Relaxed structures from a DFT study of these cases:
- an O vacancy with added 2 H near the interface of amorphous HfO2 on amorphous SiO2
- an O vacancy near the interface of amorphous HfO2 on amorphous SiO2

They can include metastable forms and reference structures, such as a clean host or a free molecule. Learned potentials proposed many of the starting structures, and made any amorphous part.

A periodic cell (H2Hf40O149Si35), relaxed in r2SCAN:
226
Lattice="11 0 0 0 11 0 0 0 24.3671" pbc="T T T"
O 7.038 3.723 0.067
Hf 8.037 7.371 0.131
Si 7.968 2.389 0.172
Hf 3.327 10.791 0.194
O 1.2 3.26 0.555
O 0.818 8.753 0.58
O 6.992 1.291 0.924
Hf 4.334 7.622 0.881
O 9.302 2.816 1.038
Hf 10.595 4.628 1.131
O 1.657 0.29 1.238
O 6.25 8.027 1.19
O 9.04 8.743 1.367
Hf 10.824 10.452 1.378
O 8.724 5.862 1.479
Hf 7.258 10.121 1.45
O 3.987 0.93 1.846
O 3.461 9.307 1.846
O 8.996 0.179 1.944
Hf 2.225 2.117 2.069
O 0.675 5.876 2.252
O 4.165 3.414 2.525
O 3.462 6.736 2.466
Hf 5.655 1.993 2.695
O 0.162 1.386 2.853
O 5.833 10.829 2.913
O 7.383 3.051 2.96
O 0.197 9.182 2.983
Hf 9.247 1.912 3.081
O 9.829 4.146 3.198
Hf 7.917 5.007 3.217
Hf 1.63 7.673 3.168
O 7.543 9.174 3.265
O 1.511 3.462 3.411
Hf 9.333 8.317 3.366
Hf 3.73 10.48 3.477
O 6 5.528 3.644
Hf 4.027 5.128 3.678
O 2.549 1.03 3.914
O 8.202 0.629 4.332
Hf 0.413 5.015 4.301
O 8.373 6.71 4.317
O 10.943 7.146 4.353
O 2.75 8.791 4.415
O 5.379 1.73 4.632
O 2.205 6.01 4.58
Hf 6.675 10.13 4.822
Hf 1.147 1.997 5.014
O 10.047 2.346 5.129
O 4.683 10.2 5.199
O 3.862 3.905 5.318
O 9.288 9.151 5.265
O 7.695 4.472 5.441
O 6.157 8.189 5.377
O 4.492 6.303 5.561
O 0.328 0.18 5.721
Hf 6.563 6.264 5.717
O 1.272 3.9 5.822
Hf 9.238 0.344 6.042
O 10.214 5.361 5.984
Hf 4.106 8.386 6.095
Hf 9.86 7.37 6.159
Hf 4.477 2.232 6.347
Hf 9.159 3.666 6.542
O 2.436 1.65 6.646
Hf 2.762 5.162 6.583
O 7.322 10.706 6.64
O 8.447 1.882 7.096
O 8.109 6.902 7.066
O 0.428 8.105 7.173
O 2.783 9.65 7.349
Hf 0.874 10.151 7.311
O 4.911 0.636 7.516
O 3.213 7.004 7.47
O 5.926 2.988 7.598
O 5.172 8.745 7.773
O 9.799 10.357 7.787
O 3.423 3.713 7.978
O 1.224 5.573 8
O 5.879 5.785 8.005
Hf 6.811 1.087 8.125
O 0.079 3.08 8.052
O 8.886 4.355 8.427
Hf 1.899 2.22 8.545
O 0.831 0.52 8.778
Hf 1.728 7.465 8.763
Hf 7.761 6.048 8.901
Hf 4.301 10.221 8.99
Hf 10.867 4.672 9.244
Hf 5.111 4.049 9.281
Hf 4.938 7.428 9.293
O 6.392 10.629 9.433
O 9.706 6.487 9.541
O 3.322 1.187 9.614
O 8.499 1.296 9.612
O 0.467 8.994 9.635
O 3.206 8.499 9.655
Hf 9.995 10.914 9.75
O 3.897 5.77 9.994
O 6.928 7.486 10.012
O 5.947 2.258 10.102
O 6.906 4.65 10.19
O 1.423 3.557 10.293
O 1.147 6.323 10.462
O 8.986 9.303 10.619
Hf 7.946 2.932 10.652
Hf 10.421 7.849 10.819
O 9.848 3.738 10.931
Hf 6.832 9.367 10.868
O 3.953 3.626 11.102
O 10.769 0.907 11.279
O 4.351 10.478 11.298
Hf 4.199 1.661 11.427
Hf 2.613 5.122 11.467
O 4.783 7.972 11.705
Hf 0.313 2.663 11.829
H 8.892 6.588 12.069
H 4.54 7.149 12.212
O 7.223 10.798 12.217
O 2.36 1.689 12.446
Si 4.129 9.336 12.403
O 7.825 2.364 12.481
O 0.204 7.721 12.594
O 1.145 4.396 12.892
O 5.4 1.557 12.987
O 3.612 6.04 13.042
O 7.216 8.113 13.017
O 2.67 9.089 13.008
Si 6.953 1.116 13.085
Si 8.328 6.98 13.391
O 5.148 9.652 13.64
O 0.406 2.366 13.904
Si 1.759 1.453 13.959
O 7.675 5.696 14.098
Si 0.014 7.396 14.16
O 1.275 10.943 14.186
O 9.639 4.054 14.285
Si 6.22 8.628 14.259
Si 0.291 4.296 14.4
O 9.411 7.63 14.381
Si 1.968 9.518 14.423
Si 4.355 6.031 14.49
O 7.438 0.878 14.617
O 0.404 5.937 14.626
O 5.44 7.261 14.624
O 5.026 4.561 14.672
O 2.836 1.912 15.041
O 0.879 8.483 14.968
Si 8.413 4.673 15.149
O 7.202 9.341 15.327
O 3.131 9.626 15.514
O 7.222 3.755 15.788
O 3.457 6.271 15.832
Si 7.808 10.824 15.757
O 0.738 3.89 15.919
Si 5.612 3.855 16.024
O 9.386 10.943 16.155
O 4.99 2.391 16.346
O 9.106 5.448 16.383
Si 3.445 1.954 16.544
O 0.437 1.435 16.925
Si 3.417 9.99 17.048
O 7.117 0.2 17.161
Si 0.968 2.97 17.209
O 3.183 0.559 17.297
O 5.07 4.772 17.271
Si 4.16 6.126 17.3
O 4.978 9.808 17.276
Si 10.095 0.665 17.439
O 2.577 2.997 17.427
O 5.231 7.291 17.622
Si 8.947 5.718 17.96
O 2.551 9.025 17.99
Si 6.22 10.303 18.134
O 9.219 1.828 18.185
O 7.602 6.511 18.207
O 3.023 6.377 18.429
O 10.201 6.579 18.491
O 0.227 3.46 18.57
O 10.384 10.563 18.594
Si 6.427 7.439 18.696
O 6.957 8.963 18.66
O 8.766 4.338 18.765
Si 9.722 3.091 19.078
Si 2.635 7.833 19.083
O 5.871 0.205 19.418
O 1.203 7.697 19.751
Si 10.671 7.258 19.876
Si 9.847 10.207 20.089
O 5.957 7.006 20.185
O 3.715 8.325 20.2
O 9.824 8.599 20.225
O 8.357 10.776 20.336
Si 6.93 0.483 20.604
O 7.123 2.07 20.749
O 9.618 2.811 20.68
O 10.498 6.18 21.08
Si 4.745 7.499 21.146
O 10.833 10.901 21.176
Si 8.278 2.815 21.602
O 3.892 6.259 21.722
O 7.755 4.297 21.962
O 6.271 10.918 21.954
O 5.402 8.45 22.299
Si 0.393 0.338 22.622
O 0.956 1.877 22.576
Si 10.661 6.587 22.646
O 1.025 7.522 22.631
O 5.174 4.218 22.685
O 2.557 4.12 22.77
Si 3.846 5.129 22.895
O 1.701 10.294 22.928
O 8.459 2.019 23.02
Si 6.133 9.721 22.998
Si 6.67 4.638 23.131
O 9.412 7.453 23.121
Si 1.95 2.796 23.49
O 6.776 6.174 23.526
Si 1.583 8.702 23.55
O 10.768 5.335 23.677
O 3.186 8.643 23.826
O 7.518 9.365 23.755
O 10.425 0.048 23.851
O 3.107 1.796 24.03
O 3.909 5.921 24.293
O 5.285 10.284 24.279

A periodic cell (H2Hf40O149Si35, charge -2), relaxed in r2SCAN:
226
Lattice="11 0 0 0 11 0 0 0 24.3671" pbc="T T T"
O 7.03 3.693 0.066
Si 7.98 2.373 0.203
Hf 8.049 7.351 0.234
Hf 3.339 10.801 0.206
O 1.228 3.279 0.562
O 0.839 8.771 0.64
O 6.999 1.27 0.925
Hf 4.326 7.634 0.906
O 9.303 2.8 1.077
O 1.665 0.317 1.242
Hf 10.571 4.615 1.2
O 6.245 8.015 1.227
O 8.71 5.807 1.517
O 9.033 8.712 1.466
Hf 7.277 10.101 1.512
Hf 10.836 10.467 1.467
O 4.008 0.938 1.839
O 3.512 9.344 1.834
O 8.988 0.173 1.99
Hf 2.251 2.143 2.079
O 0.638 5.883 2.291
O 4.132 3.406 2.505
O 3.417 6.749 2.452
Hf 5.654 1.996 2.703
O 0.136 1.347 2.875
O 5.852 10.834 2.932
O 7.382 3.03 2.987
Hf 9.23 1.912 3.144
O 0.19 9.175 3.054
O 9.816 4.125 3.238
Hf 1.585 7.643 3.239
Hf 7.887 5.007 3.313
O 7.527 9.144 3.328
O 1.47 3.458 3.398
Hf 9.333 8.304 3.529
Hf 3.746 10.497 3.478
O 5.968 5.511 3.589
Hf 4.019 5.141 3.664
O 2.54 1.034 3.891
O 8.186 0.606 4.371
Hf 0.377 5.005 4.364
O 8.361 6.683 4.374
O 10.925 7.111 4.438
O 2.767 8.812 4.396
O 5.348 1.74 4.62
O 2.187 6 4.575
Hf 6.68 10.095 4.884
Hf 1.136 1.992 5.007
O 10.018 2.357 5.174
O 4.694 10.224 5.199
O 3.917 3.923 5.293
O 9.27 9.107 5.389
O 7.644 4.461 5.486
O 4.45 6.347 5.515
O 6.134 8.176 5.456
O 0.303 0.185 5.674
O 1.312 3.898 5.817
Hf 6.53 6.225 5.885
O 10.183 5.306 6.041
Hf 9.228 0.345 6.082
Hf 4.098 8.421 6.08
Hf 4.492 2.26 6.361
Hf 9.877 7.284 6.406
O 2.458 1.692 6.586
Hf 2.816 5.189 6.572
Hf 9.106 3.643 6.663
O 7.313 10.672 6.705
O 0.668 8.116 6.944
O 8.019 6.882 7.131
O 8.415 1.842 7.164
Hf 0.866 10.122 7.244
O 2.818 9.842 7.277
O 4.923 0.628 7.526
O 3.203 7.064 7.463
O 5.99 2.934 7.581
O 5.052 8.844 7.806
O 9.818 10.345 7.755
O 3.491 3.696 7.902
O 5.72 5.762 7.914
O 10.984 3.114 8.016
O 1.362 5.466 8.005
Hf 6.803 0.985 8.248
Hf 1.841 2.343 8.465
O 8.835 4.371 8.517
O 10.134 6.77 8.562
O 0.907 0.573 8.654
Hf 1.614 7.427 8.723
Hf 4.062 10.37 8.91
Hf 8.028 6.255 9.146
Hf 5.192 4.088 9.194
Hf 4.794 7.372 9.162
Hf 10.826 4.755 9.257
O 0.42 9.014 9.44
O 3.332 1.317 9.464
O 6.727 7.713 9.488
O 6.17 10.453 9.544
O 8.487 1.229 9.646
O 3.13 8.537 9.591
Hf 10.132 10.944 9.707
O 3.789 5.784 9.895
O 6.002 2.256 10.027
O 6.909 4.75 10.202
O 1.434 3.579 10.265
O 1.052 6.276 10.423
H 9.466 5.864 10.522
Hf 7.986 2.983 10.573
Hf 10.246 7.715 10.598
O 9.163 9.492 10.681
O 9.889 3.591 10.879
Hf 7.164 9.157 10.874
O 4.043 3.672 10.982
O 0.005 0.849 11.178
O 5.106 8.284 11.228
O 3.918 10.595 11.198
Hf 4.235 1.694 11.316
Hf 2.603 5.074 11.371
Hf 0.338 2.605 11.86
Si 4.177 9.283 12.102
O 7.244 10.721 12.142
O 2.442 1.951 12.333
O 7.849 2.323 12.386
H 8.884 6.264 12.409
O 10.95 7.757 12.449
O 5.426 1.516 12.871
O 2.86 8.691 12.872
Si 6.977 1.066 12.963
O 0.963 4.364 12.966
O 3.448 5.836 13.022
O 7.219 8.068 12.989
O 5.122 9.676 13.404
Si 8.316 6.972 13.549
Si 1.902 1.463 13.809
O 0.366 1.908 13.766
Si 10.937 7.611 14.033
O 2.1 10.898 13.966
Si 6.094 8.618 14.108
Si 2.286 9.348 14.248
O 9.578 4.177 14.299
Si 0.193 4.589 14.402
Si 4.279 5.974 14.383
O 5.282 7.267 14.425
O 7.434 0.843 14.518
O 7.6 5.88 14.505
O 9.372 7.804 14.455
O 0.366 6.179 14.633
O 5.056 4.559 14.653
O 0.886 8.715 14.711
O 2.8 2.218 14.904
Si 8.377 4.685 15.284
O 6.981 9.331 15.273
O 3.29 9.207 15.519
Si 7.615 10.8 15.705
O 0.681 3.914 15.8
O 3.426 6.21 15.769
O 7.195 3.71 15.857
Si 5.572 3.852 16.023
O 9.151 10.857 16.275
Si 3.336 1.974 16.397
O 4.896 2.409 16.359
O 9.195 5.271 16.546
O 3.002 0.465 16.848
O 0.211 1.46 16.814
O 6.78 0.258 17.009
Si 3.294 9.893 16.977
Si 0.824 2.962 17.088
Si 4.166 6.161 17.213
O 5.043 4.785 17.267
Si 9.94 0.664 17.447
O 2.42 2.88 17.39
O 5.272 7.323 17.446
O 4.717 9.829 17.663
O 2.329 9.046 17.963
Si 8.928 5.692 18.068
O 9.072 1.823 18.227
O 7.614 6.566 18.153
Si 6.114 10.368 18.156
O 0.083 3.479 18.449
O 3.064 6.456 18.367
O 6.962 9.036 18.529
O 10.182 6.549 18.59
Si 6.418 7.511 18.57
O 10.375 10.63 18.627
O 8.661 4.356 18.93
Si 9.636 3.087 19.091
Si 2.591 7.867 19.055
O 5.935 0.272 19.465
O 1.223 7.602 19.81
Si 10.676 7.243 19.954
O 5.912 7.094 20.055
Si 9.88 10.232 20.127
O 3.674 8.381 20.163
O 9.877 8.623 20.251
O 8.383 10.767 20.386
Si 6.98 0.507 20.661
O 9.66 2.792 20.697
O 7.172 2.092 20.802
Si 4.735 7.551 21.081
O 10.467 6.188 21.164
O 10.853 10.92 21.221
Si 8.336 2.83 21.65
O 3.924 6.284 21.673
O 7.814 4.313 22.003
O 6.32 10.938 22.003
O 5.428 8.479 22.23
O 0.962 1.887 22.61
Si 0.397 0.348 22.683
O 5.209 4.254 22.652
Si 10.647 6.595 22.732
O 1.012 7.527 22.691
O 2.589 4.132 22.756
Si 3.874 5.159 22.863
Si 6.158 9.711 23.015
O 1.701 10.297 22.962
O 8.516 2.024 23.055
Si 6.698 4.647 23.152
O 9.412 7.475 23.203
Si 1.975 2.817 23.503
O 6.803 6.176 23.559
Si 1.583 8.71 23.602
O 10.755 5.329 23.735
O 3.189 8.64 23.831
O 7.522 9.341 23.797
O 10.434 0.046 23.91
O 3.137 1.809 24.012
O 3.929 5.949 24.259
O 5.277 10.263 24.266

A periodic cell (H2Hf40O149Si35, charge +1, net moment 1 μB), relaxed in r2SCAN:
226
Lattice="11 0 0 0 11 0 0 0 24.3671" pbc="T T T"
O 7.036 3.722 0.08
Hf 8.028 7.38 0.112
Si 7.975 2.393 0.175
Hf 3.292 10.783 0.217
O 0.78 8.723 0.514
O 1.176 3.276 0.564
O 7.007 1.287 0.939
Hf 4.327 7.623 0.888
O 9.305 2.825 1.048
Hf 10.598 4.654 1.127
O 6.241 8.038 1.201
O 1.602 0.285 1.263
Hf 10.796 10.376 1.296
O 9.04 8.749 1.362
O 8.719 5.873 1.472
Hf 7.259 10.123 1.454
O 3.97 0.916 1.86
O 3.405 9.293 1.874
O 9.032 0.178 1.951
Hf 2.215 2.125 2.065
O 0.668 5.906 2.264
O 4.192 3.408 2.515
O 3.462 6.733 2.482
Hf 5.663 1.987 2.686
O 0.201 1.514 2.939
O 5.825 10.821 2.914
O 7.387 3.053 2.968
O 0.207 9.168 2.957
Hf 9.259 1.923 3.074
O 9.831 4.167 3.206
Hf 7.91 5.009 3.188
Hf 1.649 7.683 3.188
O 7.551 9.182 3.271
O 1.593 3.535 3.413
Hf 9.342 8.321 3.367
Hf 3.721 10.487 3.489
O 5.989 5.529 3.635
Hf 4.01 5.107 3.667
O 2.563 1.048 3.929
O 8.199 0.638 4.335
Hf 0.411 5.037 4.303
O 8.36 6.711 4.314
O 10.94 7.158 4.375
O 2.744 8.801 4.464
O 5.39 1.721 4.633
O 2.207 6.027 4.606
Hf 6.679 10.147 4.819
Hf 1.13 2.026 4.98
O 10.016 2.364 5.158
O 4.685 10.211 5.213
O 3.877 3.91 5.335
O 9.284 9.152 5.27
O 7.666 4.472 5.441
O 6.161 8.21 5.398
O 4.499 6.316 5.567
O 0.306 0.202 5.678
Hf 6.563 6.271 5.675
O 1.268 3.91 5.829
Hf 9.22 0.383 6.05
O 10.2 5.364 5.991
Hf 4.13 8.392 6.097
Hf 9.843 7.374 6.164
Hf 4.469 2.217 6.329
Hf 9.123 3.682 6.534
O 2.431 1.647 6.635
Hf 2.762 5.17 6.578
O 7.315 10.719 6.656
O 8.428 1.894 7.141
O 8.091 6.879 7.075
O 0.427 8.121 7.166
Hf 0.864 10.169 7.243
O 2.781 9.673 7.378
O 4.904 0.619 7.54
O 3.228 7.01 7.488
O 5.916 2.956 7.595
O 5.15 8.758 7.822
O 9.818 10.361 7.773
O 3.415 3.715 7.98
O 1.214 5.591 8.005
O 0.069 3.082 8.069
O 5.85 5.786 8.054
Hf 6.807 1.066 8.165
O 8.876 4.367 8.432
Hf 1.887 2.246 8.517
O 0.855 0.511 8.74
Hf 1.714 7.482 8.738
Hf 7.754 6.049 8.919
Hf 4.198 10.266 8.966
Hf 10.854 4.679 9.246
Hf 5.111 4.028 9.273
Hf 4.902 7.394 9.292
O 6.327 10.542 9.468
O 3.31 1.199 9.595
O 8.485 1.224 9.644
O 9.68 6.489 9.581
O 3.2 8.499 9.666
O 0.466 9.002 9.658
Hf 10.067 10.9 9.736
O 3.877 5.764 9.979
O 6.886 7.52 10.001
O 5.958 2.23 10.085
O 6.906 4.633 10.194
O 1.42 3.579 10.298
O 1.136 6.35 10.466
Hf 7.954 2.914 10.646
O 9.029 9.297 10.643
O 9.844 3.731 10.923
Hf 10.489 7.81 10.86
Hf 7.004 9.4 10.91
O 3.962 3.624 11.094
O 10.802 0.92 11.253
O 4.271 10.481 11.262
Hf 4.178 1.656 11.432
Hf 2.609 5.112 11.472
O 4.773 7.97 11.664
Hf 0.316 2.677 11.838
H 8.93 6.618 12.081
H 4.518 7.147 12.173
O 7.268 10.826 12.229
O 2.359 1.704 12.446
Si 4.119 9.331 12.373
O 7.821 2.387 12.485
O 0.239 7.731 12.637
O 1.146 4.408 12.899
O 5.399 1.542 12.967
O 3.619 6.043 13.019
O 7.242 8.136 12.994
O 2.686 9.057 13.021
Si 6.957 1.145 13.103
Si 8.352 7.002 13.402
O 5.176 9.669 13.57
O 0.403 2.361 13.899
Si 1.755 1.448 13.963
O 7.687 5.719 14.091
Si 0.032 7.41 14.205
Si 6.224 8.648 14.235
O 1.283 10.931 14.156
O 9.642 4.067 14.272
Si 0.289 4.308 14.414
O 9.425 7.659 14.397
Si 1.99 9.517 14.432
Si 4.362 6.042 14.472
O 7.424 0.901 14.63
O 0.409 5.943 14.65
O 5.443 7.281 14.582
O 5.033 4.574 14.651
O 2.835 1.9 15.041
O 0.905 8.491 15.008
Si 8.415 4.683 15.142
O 7.2 9.362 15.301
O 3.164 9.657 15.505
O 7.221 3.762 15.764
O 3.468 6.292 15.811
Si 7.812 10.836 15.76
O 0.733 3.881 15.921
Si 5.612 3.865 16.008
O 9.394 10.96 16.132
O 4.995 2.398 16.323
O 9.104 5.454 16.377
Si 3.453 1.957 16.543
O 0.449 1.429 16.926
Si 3.436 9.999 17.051
O 7.136 0.193 17.172
Si 0.975 2.965 17.215
O 3.203 0.567 17.307
O 5.067 4.779 17.25
Si 4.16 6.136 17.287
O 4.996 9.811 17.275
Si 10.099 0.664 17.43
O 2.585 3.004 17.419
O 5.233 7.296 17.618
Si 8.943 5.715 17.957
O 2.562 9.028 17.976
Si 6.234 10.297 18.143
O 9.23 1.826 18.184
O 7.591 6.495 18.208
O 3.019 6.38 18.411
O 10.192 6.587 18.477
O 0.237 3.454 18.576
O 10.367 10.545 18.572
Si 6.426 7.435 18.698
O 6.968 8.955 18.665
O 8.774 4.332 18.757
Si 9.729 3.089 19.08
Si 2.632 7.834 19.07
O 5.879 0.2 19.424
O 1.196 7.7 19.729
Si 10.665 7.26 19.863
Si 9.847 10.206 20.076
O 5.95 7.006 20.188
O 3.704 8.319 20.199
O 9.822 8.599 20.227
O 8.363 10.781 20.35
Si 6.933 0.485 20.613
O 9.618 2.814 20.683
O 7.122 2.072 20.757
O 10.485 6.178 21.065
Si 4.738 7.499 21.146
O 10.858 10.909 21.137
Si 8.28 2.818 21.604
O 3.891 6.26 21.734
O 7.754 4.298 21.974
O 6.266 10.926 21.965
O 5.391 8.453 22.302
Si 0.398 0.343 22.588
O 0.959 1.882 22.576
Si 10.66 6.593 22.626
O 1.031 7.52 22.581
O 5.17 4.214 22.701
O 2.555 4.122 22.788
Si 3.846 5.13 22.905
O 1.707 10.301 22.918
O 8.463 2.024 23.027
Si 6.109 9.73 23.003
Si 6.667 4.633 23.139
O 9.414 7.461 23.116
Si 1.933 2.807 23.503
O 6.77 6.171 23.535
Si 1.584 8.695 23.505
O 10.774 5.354 23.675
O 10.41 0.036 23.8
O 3.175 8.643 23.837
O 7.497 9.374 23.767
O 3.069 1.806 24.091
O 3.91 5.924 24.306
O 5.253 10.288 24.284

A periodic cell (H2Hf40O149Si35, charge -1, net moment 1 μB), relaxed in r2SCAN:
226
Lattice="11 0 0 0 11 0 0 0 24.3671" pbc="T T T"
O 7.048 3.682 0.09
Si 8.011 2.36 0.191
Hf 8.084 7.356 0.199
Hf 3.34 10.775 0.194
O 1.262 3.251 0.551
O 0.805 8.744 0.558
O 7.032 1.236 0.897
Hf 4.362 7.632 0.91
O 9.341 2.789 1.058
O 1.664 0.279 1.236
Hf 10.64 4.608 1.154
O 6.286 8.02 1.273
O 8.773 5.741 1.379
Hf 10.848 10.403 1.399
O 9.058 8.685 1.48
Hf 7.305 10.079 1.517
O 3.998 0.906 1.833
O 3.472 9.296 1.853
O 9.04 0.16 1.986
Hf 2.243 2.109 2.082
O 0.658 5.891 2.299
O 4.16 3.373 2.489
O 3.453 6.729 2.46
Hf 5.666 1.958 2.658
O 0.207 1.403 2.882
O 7.409 2.971 2.916
O 5.854 10.818 2.901
O 0.249 9.152 3.027
Hf 9.293 1.895 3.119
Hf 7.907 4.933 3.09
O 9.841 4.13 3.209
Hf 1.651 7.629 3.256
O 1.536 3.487 3.399
O 7.624 9.24 3.378
O 5.982 5.494 3.464
Hf 3.734 10.467 3.485
Hf 4.026 5.09 3.64
Hf 9.399 8.323 3.553
O 2.58 1.038 3.913
O 8.301 6.671 4.133
O 8.256 0.626 4.398
Hf 0.396 5.019 4.356
O 2.799 8.784 4.444
O 10.964 7.113 4.49
O 5.443 1.716 4.611
O 2.24 5.997 4.588
Hf 6.682 10.219 4.86
Hf 1.171 2.029 5.008
O 10.057 2.373 5.156
O 4.695 10.247 5.195
O 3.923 3.904 5.282
O 7.637 4.436 5.312
O 6.173 8.276 5.367
Hf 6.657 6.339 5.488
O 9.364 9.044 5.456
O 0.351 0.195 5.649
O 4.592 6.306 5.551
O 1.325 3.922 5.821
O 10.164 5.301 6.019
Hf 9.29 0.325 6.112
Hf 4.179 8.414 6.126
Hf 4.525 2.249 6.319
Hf 9.023 3.647 6.512
Hf 9.946 7.277 6.506
O 2.497 1.692 6.591
Hf 2.832 5.197 6.592
O 7.38 10.638 6.719
O 7.957 6.782 7
O 0.719 8.112 7.116
O 8.466 1.824 7.165
O 2.939 9.864 7.178
Hf 0.988 10.117 7.17
O 4.984 0.623 7.478
O 3.23 7.059 7.468
O 6.052 2.912 7.553
O 9.95 10.324 7.774
O 3.532 3.721 7.91
O 5.139 8.791 7.872
O 0.049 3.013 8.01
O 1.345 5.47 8.006
Hf 6.857 0.974 8.22
O 5.724 5.774 8.347
O 8.848 4.317 8.387
Hf 1.867 2.293 8.48
O 9.986 6.732 8.562
O 1.079 0.413 8.712
Hf 1.724 7.35 8.901
Hf 4.04 10.435 8.88
Hf 7.894 6.104 9.015
Hf 5.263 3.961 9.18
Hf 10.79 4.672 9.178
Hf 4.855 7.425 9.302
O 3.443 1.386 9.467
O 3.135 8.702 9.551
O 6.087 10.492 9.563
O 8.488 1.03 9.665
O 0.381 8.842 9.678
O 6.845 7.658 9.812
Hf 10.202 10.689 9.759
O 6.038 2.172 10.046
O 3.378 6.168 10.012
O 7.014 4.56 10.205
O 1.444 3.526 10.255
H 9.295 5.745 10.462
O 0.846 6.146 10.454
Hf 8.027 2.82 10.613
O 8.99 9.259 10.634
Hf 10.177 7.509 10.663
O 9.896 3.524 10.804
O 4.062 3.79 10.912
Hf 6.997 9.39 10.947
O 10.95 0.803 11.16
O 5.05 8.402 11.283
O 3.892 10.704 11.274
Hf 4.231 1.773 11.355
Hf 2.514 5.081 11.419
Hf 0.334 2.567 11.828
H 8.753 6.533 12.223
Si 4.107 9.384 12.17
O 7.245 10.859 12.233
O 2.434 2.002 12.347
O 7.889 2.389 12.489
O 10.989 7.714 12.464
O 5.42 1.653 12.915
O 0.912 4.37 12.941
O 2.813 8.736 12.91
O 7.156 8.199 13.025
Si 6.959 1.191 13.082
O 3.388 5.863 13.052
Si 8.258 7.085 13.5
O 5.074 9.767 13.459
O 0.344 1.918 13.747
Si 1.884 1.5 13.828
Si 10.929 7.609 14.049
O 2.073 10.934 13.985
Si 6.033 8.693 14.169
O 9.553 4.205 14.267
Si 2.235 9.386 14.291
Si 0.164 4.596 14.393
O 7.587 5.896 14.351
Si 4.233 6.023 14.402
O 5.238 7.323 14.438
O 9.351 7.826 14.421
O 7.354 0.933 14.632
O 5.024 4.616 14.659
O 0.355 6.182 14.654
O 0.837 8.742 14.736
O 2.788 2.257 14.909
Si 8.347 4.746 15.223
O 6.931 9.398 15.329
O 3.246 9.241 15.549
O 7.172 3.787 15.827
O 0.646 3.904 15.78
O 3.39 6.256 15.791
Si 7.59 10.852 15.78
Si 5.55 3.907 16.023
O 9.15 10.89 16.264
Si 3.335 2.019 16.404
O 4.894 2.452 16.351
O 9.144 5.382 16.473
O 0.225 1.465 16.83
O 3.003 0.512 16.859
Si 3.287 9.94 17.003
O 6.818 0.299 17.121
Si 0.817 2.979 17.086
Si 4.136 6.199 17.233
O 5.018 4.825 17.274
O 2.415 2.93 17.385
Si 9.94 0.679 17.451
O 5.243 7.361 17.464
O 4.729 9.873 17.642
Si 8.907 5.735 18.02
O 2.334 9.104 18.004
O 7.59 6.6 18.147
O 9.076 1.842 18.221
Si 6.099 10.39 18.221
O 0.076 3.514 18.435
O 3.036 6.493 18.387
O 10.166 6.577 18.553
Si 6.393 7.525 18.59
O 6.932 9.051 18.591
O 10.34 10.623 18.619
O 8.647 4.38 18.855
Si 9.625 3.122 19.066
Si 2.574 7.906 19.078
O 5.882 0.266 19.544
O 1.186 7.659 19.801
Si 10.647 7.261 19.928
O 5.887 7.077 20.065
Si 9.848 10.233 20.121
O 3.657 8.391 20.2
O 9.824 8.623 20.25
O 8.363 10.793 20.404
Si 6.961 0.529 20.704
O 9.643 2.845 20.674
O 7.156 2.117 20.817
O 10.466 6.182 21.124
Si 4.727 7.552 21.097
O 10.851 10.914 21.196
Si 8.335 2.858 21.642
O 3.927 6.286 21.701
O 7.818 4.336 22.027
O 6.33 10.972 22.069
O 5.444 8.486 22.231
Si 0.411 0.34 22.648
O 0.978 1.877 22.589
O 1.053 7.506 22.628
O 5.218 4.249 22.683
Si 10.692 6.571 22.688
O 2.611 4.117 22.762
Si 3.883 5.156 22.882
O 1.716 10.286 22.929
O 8.538 2.039 23.038
Si 6.168 9.707 23.032
Si 6.704 4.648 23.18
O 9.456 7.44 23.191
Si 2.002 2.789 23.483
Si 1.6 8.691 23.548
O 6.787 6.178 23.599
O 10.843 5.31 23.692
O 3.199 8.63 23.832
O 7.544 9.328 23.797
O 10.444 0.042 23.876
O 3.153 1.763 23.983
O 3.933 5.945 24.281
O 5.285 10.206 24.309
